Relaxed crystal structures

Bi2AlSe4Br (C2/m), relaxed in r2SCAN+rVV10:
{"group": "C2/m", "cell": {"a": 12.717, "b": 3.919, "c": 9.508, "beta": 118.05}, "sites": [["Bi", "4i", 0.2062, 0, 0.748], ["Al", "2a", 0, 0, 0], ["Se", "4i", 0.1554, 0, 0.2921], ["Se", "4i", 0.3897, 0, 0.06], ["Br", "2d", 0, 0.5, 0.5]]}

CuHg2AlSe4 (I-4), relaxed in r2SCANh:
{"group": "I-4", "cell": {"a": 5.893, "c": 11.557}, "sites": [["Cu", "2a", 0, 0, 0], ["Hg", "2b", 0, 0, 0.5], ["Hg", "2c", 0, 0.5, 0.25], ["Al", "2d", 0, 0.5, 0.75], ["Se", "8g", 0.2116, 0.2522, 0.875]]}

Li2InAlSe4 (I-4), relaxed in r2SCAN+rVV10:
{"group": "I-4", "cell": {"a": 5.899, "c": 11.198}, "sites": [["Li", "2a", 0, 0, 0], ["Li", "2c", 0, 0.5, 0.25], ["In", "2b", 0, 0, 0.5], ["Al", "2d", 0, 0.5, 0.75], ["Se", "8g", 0.2334, 0.2561, 0.8682]]}
